Relaxed structures: P-6m2 WN(10-10) on I4/mcm Hf2Si(001)

5 cells of WN(10-10) on 1 of Hf2Si(001), with [1-21-6] along [100]; the film is strained by +2.8% and +1.2% in the plane and −1.3% along its normal. The learned potential PET-MAD placed the film on the substrate, for up to three pairs of terminations. DFT then relaxed up to 6 Å on each side of the interface, with the rest of the substrate held and the rest of the film rigid, and the same atoms of each slab alone.

The interface (20 Hf, 25 N, 10 Si and 25 W atoms), relaxed in r2SCAN+rVV10:
80
Lattice="6.5379 0 0 0 6.5379 0 0 0 38.4" pbc="T T F"
Si 6.536 0.005 7.399
Si 3.271 3.27 7.398
Hf 2.174 1.095 8.537
Hf 5.445 2.179 8.543
Hf 1.094 4.365 8.534
Hf 4.362 5.445 8.536
Si 0.001 0 9.848
Si 3.267 3.271 9.848
Hf 4.286 1.019 11.12
Hf 1.018 2.25 11.122
Hf 5.519 4.287 11.121
Hf 2.249 5.52 11.123
Si 0 0 12.433
Si 3.269 3.269 12.433
Hf 2.246 1.023 13.722
Hf 5.515 2.246 13.722
Hf 1.023 4.292 13.722
Hf 4.292 5.515 13.722
Si 6.537 0 15.019
Si 3.268 3.269 15
Hf 4.298 1.013 16.316
Hf 1.007 2.241 16.33
Hf 5.528 4.297 16.33
Hf 2.237 5.525 16.317
Si 3.267 3.269 17.514
Si 6.536 0 17.65
Hf 2.291 1.123 18.868
Hf 5.387 2.305 18.869
Hf 1.145 4.232 18.869
Hf 4.244 5.415 18.867
N 3.91 1.95 20.602
N 6.533 3.269 20.609
N 2.617 4.587 20.603
N 1.341 0.677 20.745
N 5.186 5.861 20.746
W 3.264 0 21.48
W 5.88 1.303 21.516
W 1.965 2.627 21.458
W 4.563 3.911 21.458
W 0.647 5.235 21.516
N 4.535 0.636 23.136
N 0.676 1.987 23.121
N 3.263 3.269 23.101
N 5.85 4.553 23.122
N 1.99 5.903 23.136
W 6.53 0 23.9
W 2.607 1.326 23.914
W 5.232 2.588 23.886
W 1.291 3.95 23.886
W 3.916 5.213 23.913
N 1.302 0.655 25.527
N 3.917 1.962 25.527
N 6.532 3.27 25.527
N 2.61 4.578 25.527
N 5.225 5.885 25.527
W 3.267 0.003 26.325
W 5.882 1.31 26.325
W 1.959 2.618 26.325
W 4.574 3.926 26.325
W 0.651 5.233 26.325
N 4.574 0.66 27.943
N 0.651 1.968 27.943
N 3.267 3.275 27.943
N 5.882 4.583 27.943
N 1.959 5.89 27.943
W 0.006 0.01 28.778
W 2.621 1.318 28.778
W 5.236 2.625 28.778
W 1.313 3.933 28.778
W 3.929 5.24 28.778
N 1.31 0.663 30.416
N 3.925 1.97 30.416
N 0.003 3.278 30.416
N 2.618 4.586 30.416
N 5.233 5.893 30.416
W 3.27 0.008 31.088
W 5.885 1.315 31.088
W 1.963 2.623 31.088
W 4.578 3.93 31.088
W 0.655 5.238 31.088

The strained slab of P-6m2 WN(10-10) alone (25 N and 25 W atoms), relaxed in r2SCAN+rVV10:
50
Lattice="6.5379 0 0 0 6.5379 0 0 0 24" pbc="T T F"
N 1.281 0.655 6.843
N 3.896 1.963 6.843
N 6.511 3.27 6.843
N 2.588 4.578 6.843
N 5.203 5.885 6.843
W 3.242 0.002 7.528
W 5.857 1.31 7.528
W 1.935 2.617 7.528
W 4.55 3.925 7.528
W 0.627 5.232 7.528
N 4.552 0.657 9.174
N 0.629 1.965 9.173
N 3.244 3.272 9.173
N 5.859 4.58 9.173
N 1.936 5.887 9.174
W 6.509 0.002 9.921
W 2.586 1.309 9.921
W 5.202 2.617 9.921
W 1.279 3.924 9.921
W 3.894 5.232 9.921
N 1.276 0.655 11.574
N 3.891 1.963 11.574
N 6.506 3.271 11.574
N 2.584 4.578 11.574
N 5.199 5.886 11.574
W 3.241 0.003 12.373
W 5.856 1.311 12.373
W 1.933 2.619 12.373
W 4.548 3.926 12.373
W 0.625 5.234 12.373
N 4.548 0.66 13.991
N 0.625 1.968 13.991
N 3.241 3.276 13.991
N 5.856 4.583 13.991
N 1.933 5.891 13.991
W 6.518 0.011 14.826
W 2.595 1.318 14.826
W 5.21 2.626 14.826
W 1.288 3.933 14.826
W 3.903 5.241 14.826
N 1.284 0.663 16.464
N 3.9 1.971 16.464
N 6.515 3.279 16.464
N 2.592 4.586 16.464
N 5.207 5.894 16.464
W 3.244 0.008 17.136
W 5.859 1.315 17.136
W 1.937 2.623 17.136
W 4.552 3.931 17.136
W 0.629 5.238 17.136

The interface (20 Hf, 25 N, 10 Si and 25 W atoms), relaxed in r2SCAN+rVV10:
80
Lattice="6.5379 0 0 0 6.5379 0 0 0 38.4" pbc="T T F"
Si 3.275 3.272 7.298
Hf 2.204 1.096 8.51
Hf 5.445 2.21 8.517
Hf 1.098 4.335 8.509
Hf 4.327 5.446 8.515
Si 0.001 0 9.708
Si 3.268 3.27 9.77
Hf 4.293 1.018 11.01
Hf 1.019 2.244 11.013
Hf 5.521 4.294 11.012
Hf 2.244 5.521 11.015
Si 0.001 0 12.308
Si 3.271 3.269 12.342
Hf 2.246 1.023 13.615
Hf 5.515 2.246 13.615
Hf 1.023 4.292 13.615
Hf 4.292 5.515 13.615
Si 0 0 14.881
Si 3.269 3.269 14.862
Hf 4.292 1.024 16.194
Hf 1.023 2.244 16.187
Hf 5.515 4.294 16.186
Hf 2.246 5.514 16.194
Si 0 0 17.412
Si 3.269 3.269 17.38
Hf 5.64 2.102 18.822
Hf 0.897 4.437 18.823
Hf 2.101 0.954 18.858
Hf 4.436 5.585 18.858
Si 3.268 3.269 19.633
N 3.269 0 20.645
N 0.624 1.319 20.622
N 5.913 5.221 20.622
N 4.628 2.58 20.776
N 1.909 3.96 20.776
W 5.24 0.64 21.488
W 0 3.269 21.497
W 1.298 5.899 21.488
W 2.561 1.868 21.61
W 3.975 4.669 21.61
N 0 0.001 23.147
N 3.924 1.281 23.171
N 1.274 2.613 23.175
N 5.265 3.926 23.175
N 2.614 5.258 23.171
W 3.267 3.27 23.933
W 1.949 0.646 23.986
W 5.873 1.936 23.956
W 0.661 4.605 23.957
W 4.585 5.894 23.986
N 3.269 0.001 25.587
N 0.654 1.309 25.587
N 4.577 2.616 25.587
N 1.962 3.924 25.587
N 5.884 5.232 25.587
W 5.234 0.653 26.386
W 2.619 1.961 26.386
W 0.004 3.269 26.386
W 3.926 4.576 26.386
W 1.311 5.884 26.386
N 3.926 1.304 28.004
N 1.311 2.611 28.004
N 5.234 3.919 28.004
N 2.619 5.227 28.004
N 0.004 6.534 28.004
W 1.973 0.646 28.839
W 5.896 1.954 28.839
W 3.281 3.261 28.839
W 0.666 4.569 28.839
W 4.588 5.877 28.839
N 0.662 1.301 30.477
N 4.585 2.608 30.477
N 1.97 3.916 30.477
N 5.893 5.224 30.477
N 3.278 6.531 30.477
W 5.237 0.649 31.149
W 2.622 1.956 31.149
W 0.007 3.264 31.149
W 3.93 4.572 31.149
W 1.315 5.879 31.149
